Relaxed point defects in RbLa4Sb3S2 (R3m)

Each is one defect in a periodic cell, named by the atoms that it adds and removes. Nearby atoms may have rearranged, and its site needn't be the most stable one. Unless it was free, the lattice is the bulk crystal's, which may come from another functional.

S in place of one Rb atom (La28Rb6S15Sb21, charge -1), loosely relaxed in r2SCAN+rVV10:
70
Lattice="-8.9741 -7.7718 0 2.2435 -11.6578 0 0 -2.5906 19.1576" pbc="T T T"
Rb -4.53 -15.6 0.082
Rb -2.15 -11.665 0.094
Rb -6.807 -11.521 0.075
Rb 0.08 -7.945 0.071
Rb -4.558 -7.76 0.074
Rb -2.166 -3.771 0.086
S -4.488 -12.947 2.311
S -2.238 -9.068 2.316
S -4.473 -5.181 2.315
S 0.004 -5.194 2.306
S -6.717 -16.793 2.39
S -6.674 -9.084 2.389
S -0.066 -12.994 2.479
La -2.267 -14.256 3.749
La -6.726 -14.23 3.724
La -4.472 -10.359 3.735
La 0.023 -10.369 3.7
La -6.741 -6.479 3.689
La -2.231 -6.473 3.708
La 0.007 -2.564 3.692
Sb -6.722 -19.422 5.701
Sb -4.496 -15.551 5.716
Sb -6.732 -11.644 5.707
Sb -2.231 -11.649 5.708
Sb -4.481 -7.755 5.69
Sb 0.002 -7.765 5.697
Sb -2.228 -3.89 5.696
La -6.732 -16.826 7.636
La -4.474 -12.939 7.624
La 0.002 -12.947 7.625
La -6.714 -9.055 7.626
La -2.24 -9.057 7.625
La -4.473 -5.175 7.623
La 0.001 -5.171 7.629
Sb -4.48 -18.123 9.569
Sb -2.23 -14.252 9.561
Sb -6.719 -14.225 9.571
Sb -4.479 -10.353 9.583
Sb 0.011 -10.348 9.575
Sb -2.24 -6.469 9.58
Sb 0.003 -2.568 9.556
La -6.717 -19.427 11.529
La -4.476 -15.539 11.5
La -2.212 -11.679 11.496
La -6.757 -11.622 11.51
La -4.499 -7.76 11.522
La 0.016 -7.735 11.517
La -2.217 -3.869 11.524
Sb -6.711 -16.818 13.417
Sb -4.513 -12.921 13.379
Sb -2.228 -9.098 13.384
Sb -2.202 -16.794 13.46
Sb 0.034 -12.957 13.481
Sb -6.736 -9.06 13.474
Sb -0.004 -5.133 13.485
La -2.211 -6.616 15.35
La -4.454 -18.099 15.409
La -6.728 -14.23 15.404
La -2.356 -14.13 15.363
La 0.033 -10.352 15.409
La -4.484 -10.346 15.399
La 0.02 -2.566 15.687
S -0.201 -15.647 16.727
S -6.688 -19.256 16.762
S -4.488 -15.5 16.822
S -6.592 -11.694 16.769
S -2.232 -11.629 16.825
S -4.462 -7.766 16.819
S 0.006 -7.757 16.825
S 1.024 -14.883 18.224

S in place of one Rb atom (La28Rb6S15Sb21, charge -3), loosely relaxed in r2SCAN+rVV10:
70
Lattice="-8.9741 -7.7718 0 2.2435 -11.6578 0 0 -2.5906 19.1576" pbc="T T T"
Rb -4.766 -15.988 0.036
Rb -4.833 -7.787 0.05
Rb -2.569 -11.799 0.057
Rb -2.361 -3.933 0.068
S -2.276 -9.124 2.346
S -4.532 -5.194 2.336
S -4.522 -12.983 2.377
S -0.114 -12.94 2.373
S -0.085 -5.09 2.38
S -6.808 -16.76 2.553
S -6.685 -9.118 2.591
La -2.293 -14.259 3.74
La -6.8 -14.177 3.703
La -6.797 -6.478 3.713
La -2.269 -6.477 3.684
La -4.495 -10.395 3.776
La -0.033 -10.361 3.783
La -0.06 -2.539 3.761
Sb -6.744 -19.407 5.741
Sb -4.519 -15.524 5.714
Sb -2.244 -11.665 5.744
Sb -6.758 -11.644 5.741
Sb -4.488 -7.749 5.705
Sb -0.042 -7.741 5.707
Sb -2.269 -3.883 5.703
La -6.743 -16.805 7.639
La -4.489 -12.933 7.648
La -6.713 -9.056 7.644
La -4.492 -5.161 7.629
La -0.015 -5.159 7.636
La 0.012 -12.946 7.651
La -2.247 -9.044 7.653
Sb -4.487 -18.12 9.545
Sb -6.726 -14.21 9.552
Sb -2.212 -14.228 9.564
Sb -4.471 -10.347 9.58
Sb 0.027 -10.33 9.571
Sb -2.244 -6.439 9.573
Sb 0.025 -2.575 9.568
La -6.7 -19.435 11.542
La -4.466 -15.529 11.477
La -2.175 -11.64 11.535
La -4.497 -7.756 11.515
La 0.024 -7.69 11.52
La -6.708 -11.637 11.554
La -2.19 -3.846 11.559
Sb -6.705 -16.828 13.342
Sb -4.416 -12.953 13.346
Sb -2.21 -16.794 13.366
Sb -2.203 -8.991 13.366
Sb 0.083 -12.922 13.489
Sb -6.715 -9.076 13.483
Sb 0.048 -5.091 13.496
La -4.42 -18.084 15.344
La -6.644 -14.313 15.349
La -4.366 -10.344 15.342
La -2.18 -14.223 15.39
La -0.018 -10.258 15.426
La -2.212 -6.386 15.389
La -8.763 -10.309 16.098
S -6.728 -19.058 16.608
S -6.282 -11.887 16.589
S -4.411 -15.564 16.725
S -0.016 -7.636 16.739
S -2.191 -11.666 16.811
S -4.456 -7.756 16.769
S -0.139 -15.57 16.885
S -8.197 -10.107 18.725
Rb -7.672 -13.38 19.131
Rb 0.313 -12.361 19.078

S in place of one La atom (La27Rb7S15Sb21, charge -1), loosely relaxed in r2SCAN+rVV10:
70
Lattice="-8.9741 -7.7718 0 2.2435 -11.6578 0 0 -2.5906 19.1576" pbc="T T T"
Rb -4.503 -15.564 0.175
Rb -2.266 -11.655 0.193
Rb -8.956 -7.78 0.185
Rb -4.458 -7.773 0.167
Rb 0.01 -7.758 0.201
Rb -2.261 -3.86 0.18
S -6.731 -16.84 2.412
S -4.451 -12.979 2.435
S 0.007 -12.945 2.403
S -2.237 -9.075 2.41
S -6.723 -9.027 2.432
S -4.488 -5.181 2.408
S -0.039 -5.201 2.435
La -6.732 -14.216 3.738
La -4.506 -10.373 3.738
La 0.025 -2.598 3.735
La -2.24 -14.237 3.783
La 0.004 -10.358 3.785
La -6.727 -6.484 3.786
La -2.24 -6.475 3.786
Sb -6.735 -19.44 5.744
Sb -4.488 -15.535 5.741
Sb -6.727 -11.65 5.733
Sb 0.002 -7.773 5.748
Sb -2.233 -3.878 5.748
Sb -2.242 -11.644 5.753
Sb -4.487 -7.782 5.756
La -6.717 -16.841 7.64
La -4.49 -12.945 7.649
La 0.007 -12.95 7.663
La -6.734 -9.075 7.669
La -2.244 -9.061 7.679
La -4.488 -5.174 7.657
La 0.014 -5.178 7.652
Sb -6.737 -14.248 9.541
Sb -4.485 -18.123 9.591
Sb -2.256 -14.24 9.598
Sb -4.505 -10.373 9.606
Sb 0.02 -10.338 9.595
Sb -2.24 -6.465 9.603
Sb 0.015 -2.608 9.6
La -6.708 -19.488 11.481
La -4.522 -15.531 11.535
La -2.198 -11.606 11.499
La -4.489 -7.772 11.543
La -2.296 -3.861 11.507
La -6.711 -11.735 11.597
La 0.023 -7.718 11.565
Sb -2.259 -16.838 13.443
Sb 0.028 -12.903 13.448
Sb -6.729 -9.066 13.423
Sb -2.257 -9.06 13.444
Sb -6.779 -16.962 13.517
S -6.682 -14.292 13.479
Sb -4.316 -12.939 13.501
Sb -0.14 -5.106 13.522
La -4.439 -18.136 15.525
La -2.151 -14.343 15.537
La -0.126 -10.379 15.546
La -4.51 -10.311 15.515
La -2.282 -6.512 15.526
La 0.033 -2.477 15.517
Rb -6.746 -14.244 16.7
S -6.789 -19.332 16.901
S 0.114 -15.541 16.904
S -2.309 -11.754 16.896
S -4.498 -7.775 16.883
S -3.956 -15.849 17.039
S -6.728 -11.039 17.029
S -0.552 -8.08 17.059

S in place of one La atom (La27Rb7S15Sb21, charge -3), loosely relaxed in r2SCAN+rVV10:
70
Lattice="-8.9741 -7.7718 0 2.2435 -11.6578 0 0 -2.5906 19.1576" pbc="T T T"
Rb -4.451 -7.791 0.145
Rb -4.496 -15.603 0.168
Rb -2.239 -11.653 0.172
Rb -8.949 -7.802 0.166
Rb -0.001 -7.796 0.165
Rb -2.268 -3.858 0.177
S -6.733 -16.844 2.401
S -4.438 -12.975 2.427
S 0.003 -12.942 2.402
S -2.232 -9.066 2.402
S -6.722 -9.018 2.426
S -4.479 -5.184 2.402
S -0.036 -5.204 2.423
La -6.722 -14.217 3.739
La -4.504 -10.363 3.749
La 0.019 -2.597 3.745
La -2.239 -14.244 3.806
La 0.007 -10.355 3.801
La -6.726 -6.473 3.803
La -2.238 -6.47 3.805
Sb -6.732 -19.437 5.743
Sb -4.483 -15.534 5.747
Sb -6.74 -11.641 5.722
Sb -2.246 -11.636 5.732
Sb -4.483 -7.778 5.747
Sb 0.02 -7.769 5.741
Sb -2.231 -3.866 5.75
La -6.71 -16.843 7.691
La -4.5 -12.927 7.658
La -0.019 -12.931 7.705
La -6.723 -9.061 7.7
La -2.226 -9.056 7.705
La -4.472 -5.188 7.701
La -0.003 -5.176 7.681
Sb -6.723 -14.236 9.513
Sb -4.467 -18.125 9.605
Sb -2.325 -14.234 9.579
Sb -4.47 -10.35 9.576
Sb 0.047 -10.316 9.615
Sb -2.202 -6.488 9.618
Sb -0.014 -2.59 9.56
La -6.717 -19.455 11.547
La -2.213 -11.604 11.516
La -2.323 -3.826 11.456
La -4.593 -15.534 11.644
La -6.737 -11.665 11.556
La -4.475 -7.766 11.556
La 0.148 -7.681 11.695
Sb -2.253 -16.86 13.438
S -6.929 -13.698 13.369
Sb 0.022 -12.978 13.444
Sb -6.684 -9.106 13.446
Sb -2.224 -9.054 13.44
Sb -4.222 -12.956 13.482
Sb -0.345 -5.068 13.504
Sb -6.736 -17.075 13.555
La -4.457 -18.159 15.484
La -2.156 -14.348 15.516
La -4.489 -10.361 15.483
La -0.059 -10.397 15.491
La 0.032 -2.502 15.516
La -2.333 -6.568 15.561
Rb -6.707 -14.356 16.491
S -6.775 -19.376 16.943
S 0.119 -15.572 16.936
S -2.284 -11.772 16.912
S -4.514 -7.833 16.93
S -6.722 -11.156 16.996
S -3.923 -15.893 17.059
S -0.538 -8.092 17.052

S in place of one La atom (La27Rb7S15Sb21, charge -2, atomic moments summing to 0.5 μB), loosely relaxed in r2SCAN+rVV10:
70
Lattice="-8.9741 -7.7718 0 2.2435 -11.6578 0 0 -2.5906 19.1576" pbc="T T T"
Rb -4.464 -7.792 0.144
Rb -4.493 -15.582 0.174
Rb -2.259 -11.656 0.187
Rb -8.939 -7.806 0.177
Rb 0.003 -7.777 0.185
Rb -2.254 -3.867 0.179
S -6.728 -16.839 2.412
S -4.447 -12.975 2.435
S 0.011 -12.944 2.402
S -2.239 -9.067 2.408
S -6.72 -9.02 2.435
S -4.479 -5.182 2.412
S -0.038 -5.2 2.437
La -6.726 -14.213 3.743
La -4.506 -10.37 3.747
La 0.025 -2.597 3.745
La -2.24 -14.232 3.793
La 0.004 -10.357 3.787
La -6.723 -6.481 3.798
La -2.234 -6.473 3.801
Sb -6.739 -19.435 5.748
Sb -4.479 -15.539 5.745
Sb -6.735 -11.643 5.734
Sb -2.245 -11.632 5.748
Sb 0.017 -7.775 5.744
Sb -4.483 -7.777 5.753
Sb -2.235 -3.871 5.758
La -4.499 -12.942 7.649
La -6.71 -16.838 7.662
La -0.013 -12.934 7.682
La -6.73 -9.061 7.677
La -2.228 -9.046 7.687
La -4.481 -5.189 7.687
La 0.007 -5.189 7.67
Sb -6.72 -14.248 9.534
Sb -4.482 -18.125 9.607
Sb -2.3 -14.234 9.593
Sb -4.481 -10.352 9.579
Sb 0.032 -10.321 9.605
Sb -2.208 -6.481 9.624
Sb -0.003 -2.597 9.576
La -6.721 -19.468 11.536
La -2.21 -11.594 11.507
La -2.322 -3.835 11.465
La -4.565 -15.548 11.613
La -6.718 -11.682 11.556
La -4.475 -7.767 11.555
La 0.116 -7.713 11.668
Sb -2.23 -16.857 13.447
S -6.896 -13.828 13.378
Sb -0.013 -12.953 13.445
Sb -6.697 -9.102 13.435
Sb -2.236 -9.05 13.447
Sb -6.735 -17.067 13.532
Sb -4.268 -12.95 13.482
Sb -0.26 -5.05 13.511
La -4.465 -18.154 15.492
La -2.16 -14.354 15.531
La -4.49 -10.352 15.498
La -0.072 -10.386 15.497
La 0.032 -2.474 15.528
La -2.314 -6.553 15.565
Rb -6.714 -14.339 16.513
S -6.781 -19.359 16.937
S 0.119 -15.553 16.916
S -2.283 -11.771 16.896
S -4.514 -7.819 16.902
S -6.729 -11.12 16.999
S -3.921 -15.892 17.061
S -0.546 -8.099 17.063

Sb in place of one S atom (La28Rb7S13Sb22, charge -1), relaxed in r2SCAN+rVV10:
70
Lattice="-8.9741 -7.7718 0 2.2435 -11.6578 0 0 -2.5906 19.1576" pbc="T T T"
Rb -4.295 -15.432 0.01
Rb -0.2 -7.657 0.014
Rb -0.005 -0.229 0.01
Rb -6.707 -11.736 0.102
Rb -2.193 -11.597 0.102
Rb -4.573 -7.76 0.099
Rb -2.245 -3.887 0.091
Sb -6.731 -16.849 2.075
S -0.044 -13.016 2.331
S -4.441 -12.904 2.336
S -6.71 -9.137 2.337
S -2.316 -9.053 2.333
S -4.415 -5.192 2.333
S -0.028 -5.121 2.335
La -2.261 -14.268 3.746
La -6.729 -14.192 3.735
La -0.06 -10.391 3.732
La -6.679 -6.506 3.736
La -2.22 -6.478 3.743
La -0.009 -2.563 3.745
La -4.488 -10.361 3.758
Sb -6.739 -19.429 5.715
Sb -4.486 -15.548 5.714
Sb -2.264 -11.68 5.736
Sb -6.742 -11.634 5.729
Sb -4.463 -7.779 5.737
Sb -0.002 -7.771 5.716
Sb -2.241 -3.887 5.717
La -6.727 -16.838 7.616
La -4.506 -12.959 7.638
La 0.001 -12.953 7.633
La -6.734 -9.053 7.639
La -2.231 -9.074 7.642
La -4.489 -5.175 7.632
La 0.001 -5.182 7.636
Sb -4.489 -18.123 9.58
Sb -6.737 -14.255 9.579
Sb -2.247 -14.246 9.575
Sb -4.491 -10.364 9.574
Sb 0.007 -10.365 9.578
Sb -2.245 -6.478 9.576
Sb 0 -2.588 9.583
La -6.731 -19.425 11.512
La -4.49 -15.535 11.513
La -6.729 -11.66 11.508
La -2.249 -11.654 11.506
La -4.487 -7.773 11.511
La -0.002 -7.773 11.513
La -2.249 -3.885 11.503
Sb -6.73 -16.832 13.431
Sb -2.245 -16.837 13.433
Sb -0.007 -12.952 13.43
Sb -4.486 -12.95 13.436
Sb -6.728 -9.069 13.434
Sb -2.242 -9.067 13.437
Sb -0.002 -5.177 13.434
La -4.498 -18.135 15.407
La -6.729 -14.245 15.41
La -2.248 -14.247 15.41
La -4.488 -10.366 15.413
La 0.011 -10.367 15.409
La -2.247 -6.474 15.408
La -0.003 -2.578 15.41
S -6.731 -19.424 16.764
S -4.48 -15.521 16.814
S -0.019 -15.549 16.808
S -6.724 -11.67 16.81
S -2.262 -11.654 16.81
S -4.475 -7.775 16.808
S -0.003 -7.749 16.809

Sb in place of one Rb atom (La28Rb6S14Sb22, charge -2), relaxed in r2SCAN+rVV10:
70
Lattice="-8.9741 -7.7718 0 2.2435 -11.6578 0 0 -2.5906 19.1576" pbc="T T T"
Rb 0.003 -7.82 0.043
Rb -4.509 -15.578 0.054
Rb -6.712 -11.659 0.071
Rb -1.909 -11.603 0.085
Rb -4.829 -7.755 0.073
Rb -2.231 -3.899 0.055
Sb -6.772 -18.654 1.213
S -6.728 -16.436 2.332
S -4.461 -12.962 2.311
S -2.23 -9.053 2.288
S -4.512 -5.231 2.296
S -0.017 -5.156 2.307
S -0.153 -13.219 2.374
S -6.578 -9.329 2.396
La 0.066 -10.405 3.593
La -6.83 -6.553 3.582
La -0.014 -2.514 3.645
La -4.402 -10.402 3.744
La -2.249 -6.478 3.687
La -2.302 -14.315 3.751
La -6.735 -14.11 3.8
Sb -6.733 -19.434 5.706
Sb -4.539 -15.601 5.708
Sb -2.194 -11.694 5.711
Sb -6.733 -11.605 5.742
Sb -4.493 -7.773 5.667
Sb -0.01 -7.785 5.671
Sb -2.232 -3.91 5.697
La -6.764 -16.855 7.614
La -4.478 -12.978 7.598
La 0.015 -12.97 7.614
La -2.241 -9.079 7.596
La -6.725 -9.048 7.623
La -4.488 -5.189 7.591
La -0.007 -5.194 7.603
Sb -2.234 -14.264 9.549
Sb -4.49 -18.134 9.56
Sb -6.737 -14.255 9.55
Sb -4.482 -10.389 9.552
Sb -0.01 -10.377 9.566
Sb -2.257 -6.493 9.555
Sb 0.008 -2.606 9.556
La -6.734 -19.454 11.502
La -4.489 -15.545 11.476
La -6.734 -11.67 11.501
La -2.228 -11.689 11.497
La -4.5 -7.805 11.491
La -0.006 -7.765 11.488
La -2.234 -3.897 11.491
Sb -2.244 -16.85 13.386
Sb -6.73 -16.847 13.381
Sb -4.482 -12.97 13.401
Sb 0.023 -12.988 13.444
Sb -6.75 -9.097 13.445
Sb -2.243 -9.083 13.393
Sb 0 -5.161 13.447
La -4.484 -18.131 15.377
La -6.72 -14.282 15.388
La -2.25 -14.27 15.395
La -4.474 -10.389 15.387
La -0.003 -10.371 15.374
La -2.249 -6.499 15.381
La 0 -2.591 15.609
S -6.729 -19.317 16.717
S -6.663 -11.729 16.745
S -4.477 -15.553 16.8
S -0.067 -15.612 16.751
S -2.241 -11.668 16.785
S -4.492 -7.792 16.781
S -0.002 -7.786 16.788

Rb in place of one S atom (La28Rb8S13Sb21, charge +3), relaxed in r2SCAN+rVV10:
70
Lattice="-8.9741 -7.7718 0 2.2435 -11.6578 0 0 -2.5906 19.1576" pbc="T T T"
Rb -0.212 -7.553 0.011
Rb -6.315 -11.882 0.084
Rb -2.161 -11.574 0.072
Rb -4.531 -7.826 0.086
Rb -2.619 -4.206 0.108
Rb -6.658 -18.639 0.333
S 0.026 -12.889 2.288
S -6.763 -9.003 2.305
S -2.215 -9.033 2.345
S 0.04 -5.085 2.293
S -4.445 -12.935 2.407
S -4.564 -5.211 2.391
La -4.477 -10.307 3.747
La -2.251 -14.267 3.781
La -2.185 -6.428 3.767
La -0.03 -2.495 3.777
La -6.728 -13.947 3.901
La -0.237 -10.449 3.906
La -6.53 -6.573 3.938
Sb -6.752 -19.334 5.669
Sb -4.53 -15.504 5.672
Sb 0.036 -7.741 5.655
Sb -2.238 -3.836 5.719
Sb -2.315 -11.643 5.76
Sb -6.722 -11.528 5.757
Sb -4.418 -7.753 5.769
La -6.737 -16.781 7.671
La -4.517 -12.917 7.728
La -0.006 -12.903 7.696
La -6.738 -8.973 7.728
La -2.209 -9.028 7.726
La -4.484 -5.103 7.691
La -0.015 -5.123 7.688
Sb -4.484 -18.046 9.591
Sb -6.752 -14.188 9.597
Sb -2.252 -14.176 9.59
Sb -4.491 -10.29 9.579
Sb 0.013 -10.301 9.604
Sb -2.249 -6.409 9.579
Sb -0.003 -2.526 9.578
La -6.72 -19.353 11.541
La -4.497 -15.467 11.549
La -6.736 -11.589 11.554
La -2.244 -11.577 11.552
La -4.495 -7.695 11.551
La -0.015 -7.689 11.558
La -2.246 -3.811 11.557
Sb -6.745 -16.755 13.459
Sb -2.243 -16.747 13.45
Sb -4.484 -12.873 13.466
Sb 0.014 -12.855 13.468
Sb -6.738 -8.995 13.461
Sb -2.255 -8.987 13.469
Sb -0.003 -5.085 13.474
La -4.494 -18.053 15.405
La -6.724 -14.162 15.425
La -2.227 -14.152 15.441
La -4.495 -10.286 15.441
La -0.015 -10.259 15.443
La -2.264 -6.387 15.421
La 0.002 -2.486 15.46
S -4.431 -15.469 16.809
S -4.529 -7.714 16.823
S -6.738 -19.253 16.928
S 0.026 -15.457 16.903
S -6.766 -11.579 16.917
S -2.252 -11.56 16.856
S -0.017 -7.621 16.909
Rb -0.018 -5.004 18.959
Rb -4.265 -17.929 19.154

Rb in place of one Sb atom (La28Rb8S14Sb20, charge +2), relaxed in r2SCAN+rVV10:
70
Lattice="-8.9741 -7.7718 0 2.2435 -11.6578 0 0 -2.5906 19.1576" pbc="T T T"
Rb -4.492 -15.533 0.093
Rb -6.735 -11.669 0.069
Rb -2.25 -11.648 0.069
Rb -8.958 -7.774 0.064
Rb -4.486 -7.776 0.096
Rb 0.011 -7.772 0.072
Rb -2.249 -3.901 0.087
S -6.695 -16.826 2.291
S -4.51 -12.911 2.294
S 0.002 -12.949 2.283
S -6.726 -9.07 2.318
S -2.23 -9.056 2.315
S -4.5 -5.164 2.318
S -0.009 -5.208 2.299
La -2.283 -14.224 3.64
La 0.046 -10.363 3.64
La -0.001 -2.639 3.638
La -6.728 -14.26 3.712
La -4.48 -10.346 3.709
La -6.712 -6.501 3.716
La -2.269 -6.501 3.708
Sb -6.732 -19.54 5.615
Sb -2.141 -11.599 5.625
Sb -2.341 -3.824 5.614
Sb -4.523 -15.521 5.721
Sb -6.734 -11.684 5.718
Sb -4.479 -7.771 5.693
Sb 0.03 -7.757 5.715
La -6.728 -17.111 7.397
La -4.253 -12.836 7.4
La -0.228 -5.059 7.396
La -6.708 -9.097 7.638
La -2.226 -9.033 7.645
La -4.522 -5.195 7.637
La 0.01 -12.961 7.66
Sb -4.549 -18.032 9.565
Rb -6.74 -14.239 9.566
Sb -2.312 -14.248 9.551
Sb -4.54 -10.455 9.556
Sb 0.053 -10.273 9.561
Sb -2.164 -6.478 9.563
Sb 0.073 -2.695 9.558
La -6.752 -19.389 11.486
La -2.264 -11.688 11.483
La -4.49 -7.759 11.462
La -2.206 -3.874 11.486
La -4.247 -15.656 11.734
La -6.719 -11.376 11.737
La -0.237 -7.895 11.734
Sb -6.724 -16.807 13.391
Sb -4.51 -12.968 13.405
Sb -0.008 -12.955 13.42
Sb 0.042 -5.205 13.392
Sb -2.144 -16.902 13.502
Sb -2.35 -9.124 13.5
Sb -6.723 -8.945 13.512
La -6.726 -14.24 15.423
La -2.219 -14.231 15.427
La -0.003 -10.381 15.43
La -0.026 -2.569 15.424
La -4.483 -18.075 15.502
La -4.534 -10.374 15.504
La -2.2 -6.494 15.497
S -6.73 -19.422 16.812
S 0.008 -15.556 16.82
S -4.475 -15.509 16.843
S -6.77 -11.672 16.844
S -2.25 -11.667 16.817
S -4.487 -7.773 16.846
S 0.026 -7.81 16.837

Rb in place of one Sb atom (La28Rb8S14Sb20, charge +4), loosely relaxed in r2SCAN+rVV10:
70
Lattice="-8.9741 -7.7718 0 2.2435 -11.6578 0 0 -2.5906 19.1576" pbc="T T T"
Rb -2.233 -11.694 0.137
Rb 2.213 -11.657 0.138
Rb -2.216 -3.868 0.135
Rb -4.522 -15.529 0.179
Rb -6.722 -11.706 0.181
Rb -4.481 -7.776 0.177
Rb 0.027 -7.745 0.181
S -6.732 -16.834 2.329
S -4.495 -12.959 2.341
S 0.004 -12.964 2.342
S -6.736 -9.084 2.341
S -2.228 -9.082 2.345
S -4.484 -5.168 2.336
S 0.005 -5.186 2.336
La -2.242 -14.246 3.726
La -4.481 -10.355 3.721
La 0.008 -10.373 3.728
La -6.726 -6.475 3.716
La -2.249 -6.479 3.72
La 0.001 -2.587 3.725
La -6.739 -14.248 3.75
Sb -6.707 -19.424 5.696
Sb -4.5 -15.536 5.694
Sb -6.731 -11.655 5.716
Sb -2.243 -11.66 5.717
Sb -4.49 -7.77 5.712
Sb -0.01 -7.794 5.698
Sb -2.241 -3.889 5.714
La -6.73 -16.837 7.594
La -4.488 -12.943 7.588
La 0.035 -12.93 7.553
La -6.723 -9.069 7.593
La -2.252 -9.073 7.594
La -4.516 -5.157 7.554
La 0.004 -5.219 7.552
Sb -2.157 -14.207 9.526
Sb -2.316 -6.427 9.526
Sb -0.009 -2.679 9.53
Sb -4.516 -18.123 9.616
Sb -6.726 -14.282 9.615
Sb -4.49 -10.363 9.567
Sb 0.022 -10.345 9.607
La -6.749 -19.642 11.29
La -4.285 -15.437 11.288
La -0.183 -7.655 11.291
La -6.702 -11.675 11.489
La -2.248 -11.618 11.491
La -4.51 -7.788 11.49
La -2.243 -3.885 11.523
Sb 0.001 -12.858 13.45
Sb -2.329 -16.882 13.453
Sb -4.558 -13.044 13.455
Sb -2.126 -9.081 13.46
Sb -6.776 -8.96 13.458
Sb 0.079 -5.233 13.45
Rb -6.721 -16.827 13.84
La -2.309 -14.365 15.417
La -4.484 -10.361 15.375
La -2.117 -6.469 15.419
La -0.079 -2.476 15.419
La -4.145 -18.334 15.705
La -6.734 -13.845 15.705
La -0.345 -10.558 15.705
S -6.744 -19.252 16.68
S -4.638 -15.638 16.681
S 0.153 -7.842 16.686
S -0.005 -15.541 16.798
S -2.441 -11.794 16.933
S -6.752 -11.411 16.929
S -4.27 -7.875 16.933

Rb in place of one Sb atom (La28Rb8S14Sb20, charge +3, atomic moments summing to 0.3 μB), loosely relaxed in r2SCAN+rVV10:
70
Lattice="-8.9741 -7.7718 0 2.2435 -11.6578 0 0 -2.5906 19.1576" pbc="T T T"
Rb -4.491 -15.533 0.085
Rb -6.734 -11.666 0.064
Rb -2.251 -11.649 0.064
Rb -8.958 -7.775 0.063
Rb -4.486 -7.778 0.092
Rb 0.011 -7.773 0.067
Rb -2.249 -3.902 0.083
S -6.693 -16.827 2.294
S 0.002 -12.956 2.292
S -4.513 -12.921 2.302
S -6.727 -9.07 2.327
S -2.231 -9.064 2.319
S -4.502 -5.171 2.322
S -0.009 -5.214 2.306
La -2.281 -14.222 3.629
La 0.048 -10.354 3.622
La 0.001 -2.634 3.625
La -6.729 -14.256 3.701
La -4.481 -10.343 3.689
La -6.719 -6.49 3.702
La -2.27 -6.5 3.687
Sb -6.737 -19.543 5.619
Sb -2.14 -11.599 5.625
Sb -2.339 -3.829 5.617
Sb -4.519 -15.523 5.722
Sb -6.733 -11.691 5.72
Sb -4.487 -7.773 5.697
Sb 0.03 -7.759 5.716
La -6.726 -17.1 7.388
La -4.262 -12.839 7.389
La -0.214 -5.057 7.389
La -6.713 -9.103 7.632
La -2.218 -9.023 7.637
La -4.534 -5.19 7.635
La 0.007 -12.961 7.659
Sb -2.338 -14.247 9.55
Sb -4.55 -18.035 9.567
Rb -6.736 -14.238 9.574
Sb -4.538 -10.457 9.552
Sb 0.057 -10.269 9.558
Sb -2.146 -6.473 9.562
Sb 0.071 -2.694 9.551
La -6.756 -19.397 11.494
La -2.262 -11.698 11.494
La -4.49 -7.766 11.47
La -2.192 -3.863 11.491
La -4.246 -15.658 11.744
La -6.723 -11.375 11.748
La -0.238 -7.899 11.747
Sb -6.721 -16.8 13.388
Sb -4.515 -12.964 13.402
Sb -0.003 -12.952 13.418
Sb 0.038 -5.204 13.39
Sb -2.134 -16.9 13.501
Sb -2.356 -9.128 13.503
Sb -6.723 -8.939 13.509
La -6.728 -14.239 15.44
La -2.215 -14.231 15.443
La -0.004 -10.389 15.446
La -0.026 -2.572 15.434
La -4.482 -18.082 15.519
La -4.535 -10.378 15.517
La -2.198 -6.502 15.516
S -6.73 -19.422 16.808
S 0.011 -15.552 16.814
S -4.473 -15.503 16.832
S -6.774 -11.663 16.839
S -2.252 -11.662 16.814
S -4.486 -7.772 16.843
S 0.03 -7.809 16.833

Rb in place of one La atom (La27Rb8S14Sb21, charge -2), relaxed in r2SCAN+rVV10:
70
Lattice="-8.9741 -7.7718 0 2.2435 -11.6578 0 0 -2.5906 19.1576" pbc="T T T"
Rb -4.525 -15.547 0.149
Rb -2.064 -11.539 0.063
Rb -4.485 -7.777 0.118
Rb 0.02 -7.742 0.149
Rb -2.435 -3.794 0.063
Rb 0.014 -0.22 0.064
Rb -6.712 -11.694 0.151
S -6.731 -17.223 2.14
S -4.154 -12.766 2.139
S -0.331 -4.992 2.142
S -6.697 -9.119 2.323
S -2.215 -9.021 2.321
S -4.541 -5.189 2.325
S 0 -12.964 2.353
Rb -6.73 -14.25 3.458
La -2.273 -14.225 3.726
La -4.46 -10.386 3.729
La 0.029 -10.358 3.722
La -6.761 -6.488 3.73
La -2.23 -6.449 3.727
La -0.004 -2.623 3.726
Sb -6.749 -19.433 5.722
Sb -4.436 -15.591 5.736
Sb -2.239 -11.671 5.725
Sb -6.715 -11.594 5.734
Sb -4.486 -7.774 5.704
Sb -0.064 -7.802 5.735
Sb -2.232 -3.875 5.722
La -6.738 -16.811 7.575
La -4.505 -12.97 7.586
La -0.004 -12.953 7.637
La -6.73 -9.052 7.63
La -2.249 -9.069 7.63
La -4.482 -5.185 7.627
La 0.028 -5.183 7.585
Sb -4.498 -18.121 9.594
Sb -6.731 -14.253 9.583
Sb -2.248 -14.244 9.587
Sb -4.492 -10.378 9.589
Sb 0.009 -10.363 9.586
Sb -2.229 -6.477 9.589
Sb -0.006 -2.593 9.588
La -6.735 -19.427 11.507
La -4.487 -15.536 11.513
La -6.735 -11.659 11.508
La -2.241 -11.654 11.505
La -4.484 -7.769 11.503
La 0.002 -7.778 11.511
La -2.248 -3.887 11.506
Sb -6.727 -16.838 13.447
Sb -2.245 -16.841 13.452
Sb 0.001 -12.954 13.458
Sb -4.491 -12.948 13.452
Sb -6.73 -9.066 13.452
Sb -2.244 -9.07 13.453
Sb -0.002 -5.184 13.453
La -4.495 -18.129 15.429
La -6.731 -14.259 15.43
La -2.255 -14.247 15.417
La -4.488 -10.361 15.422
La 0.007 -10.355 15.427
La -2.247 -6.487 15.419
La 0.006 -2.584 15.422
S -6.733 -19.425 16.828
S -4.487 -15.541 16.832
S -0.004 -15.541 16.797
S -6.717 -11.67 16.831
S -2.24 -11.636 16.828
S -4.509 -7.773 16.831
S -0.005 -7.762 16.83
